Relaxed point defects in Ba4Nb14O23 (Cmmm)

Each is one defect in a periodic cell, named by the atoms that it adds and removes. Nearby atoms may have rearranged, and its site needn't be the most stable one. Unless it was free, the lattice is the bulk crystal's, which may come from another functional.

One interstitial Si atom (Ba12Nb42O69Si), relaxed in r2SCAN with the lattice free:
124
Lattice="6.1536 -10.3583 0.0001 -0.1759 -20.8218 0.0002 0 0.0002 -12.5396" pbc="T T T"
O 6.041 -20.786 -12.504
Nb 5.982 -29.119 -10.459
O 1.939 -22.904 -10.453
Nb 6.061 -20.762 -10.475
O 1.944 -18.735 -10.461
Nb 1.795 -16.615 -10.461
O 3.99 -16.63 -10.471
Nb 6.068 -16.552 -10.452
Nb 4.142 -14.554 -10.454
O 4.031 -12.448 -10.459
Nb 0.004 -2.087 -10.457
Nb 3.917 -27.026 -10.361
Nb 1.845 -20.809 -10.446
O 4.053 -20.808 -10.443
O 6.012 -18.776 -10.449
Nb -0.123 -14.581 -10.447
O 1.959 -14.544 -10.44
O -0.037 -12.384 -10.421
O 1.914 -10.364 -10.442
Nb 4.13 -10.371 -10.446
O 4.046 -8.321 -10.356
O 1.957 -6.321 -10.331
Nb 2.098 -4.198 -10.318
O 4.046 -24.76 -10.124
O 5.985 -29.091 -8.364
Nb -0.173 -20.824 -8.372
O 1.949 -20.81 -8.363
Ba 3.944 -18.647 -8.375
O 1.934 -16.734 -8.369
O 6.081 -16.689 -8.356
Nb 6.11 -14.599 -8.355
O 4.046 -14.441 -8.363
Ba 2.028 -12.517 -8.369
O 4.035 -10.392 -8.358
Ba 2.031 -8.287 -8.351
O 0.01 -2.095 -8.367
O 3.93 -27.057 -8.316
Ba 3.97 -22.856 -8.322
Nb -0.128 -16.571 -8.344
O -0.053 -14.486 -8.341
O -0.087 -10.39 -8.338
O 2.058 -4.087 -8.325
Nb 5.987 -29.109 -6.276
Nb 4.008 -27.002 -6.276
O 3.982 -24.901 -6.275
O 1.939 -22.883 -6.276
Nb 1.851 -20.807 -6.274
O 4.063 -20.769 -6.27
O 6.056 -18.769 -6.261
O 1.949 -18.735 -6.275
Nb 1.834 -16.627 -6.276
O 4.008 -16.631 -6.275
Nb 6.082 -16.55 -6.273
Nb -0.087 -14.61 -6.273
Nb 4.146 -14.552 -6.276
O 1.986 -14.547 -6.275
O -0.061 -12.378 -6.262
O 4.036 -12.445 -6.275
Nb -0.082 -10.39 -6.331
O 1.923 -10.375 -6.27
Nb 4.133 -10.369 -6.274
O 4.047 -8.295 -6.276
O 2.015 -6.26 -6.276
Nb 1.995 -4.169 -6.276
Nb 0 -2.072 -6.276
O 5.984 -29.09 -4.187
O 3.93 -27.057 -4.236
Ba 3.97 -22.859 -4.247
Nb -0.173 -20.824 -4.18
O 1.95 -20.81 -4.186
O 6.065 -20.749 -4.16
Ba 3.945 -18.646 -4.195
O 1.934 -16.734 -4.182
O 6.081 -16.689 -4.192
Nb -0.129 -16.57 -4.207
Nb 6.11 -14.599 -4.196
O -0.053 -14.485 -4.206
O 4.046 -14.441 -4.189
Ba 2.028 -12.517 -4.2
O 4.035 -10.392 -4.192
Ba 2.032 -8.285 -4.219
O 2.058 -4.087 -4.227
O 0.01 -2.095 -4.185
O 4.046 -24.756 -2.425
Nb 3.916 -27.026 -2.191
Nb 6.062 -20.76 -2.178
O 4.045 -8.321 -2.195
O 1.956 -6.323 -2.221
Nb 2.099 -4.199 -2.235
Nb 5.982 -29.119 -2.092
O 1.939 -22.903 -2.098
Nb 1.845 -20.808 -2.102
O 4.055 -20.806 -2.09
O 6.011 -18.778 -2.07
O 1.944 -18.734 -2.09
Nb 1.794 -16.614 -2.091
O 3.99 -16.63 -2.08
Nb 6.068 -16.551 -2.094
Nb -0.123 -14.581 -2.098
Nb 4.142 -14.553 -2.097
O 1.958 -14.543 -2.11
O -0.038 -12.38 -2.095
O 4.031 -12.448 -2.092
O 1.912 -10.366 -2.095
Nb 4.131 -10.372 -2.102
Nb 0.004 -2.087 -2.095
O 5.961 -29.077 -0.006
Nb 5.929 -26.917 -0.005
Si 3.38 -25.925 -0.006
Ba 4.012 -22.711 -0.018
O 1.951 -20.814 -0.005
Ba 3.927 -18.641 -0.014
O 1.839 -16.712 -0.006
Nb 6.107 -14.599 -0.006
O 4.058 -14.454 -0.006
O -0.048 -14.401 -0.003
Ba 2.023 -12.526 -0.013
O 4.034 -10.37 -0.005
Ba 1.899 -8.451 -0.017
O 3.806 -6.777 -0.006
O -0.002 -6.328 -0.004
O 2.146 -4.123 -0.006
O 0.047 -2.113 -0.006
Nb 0.001 -0.001 -0.007
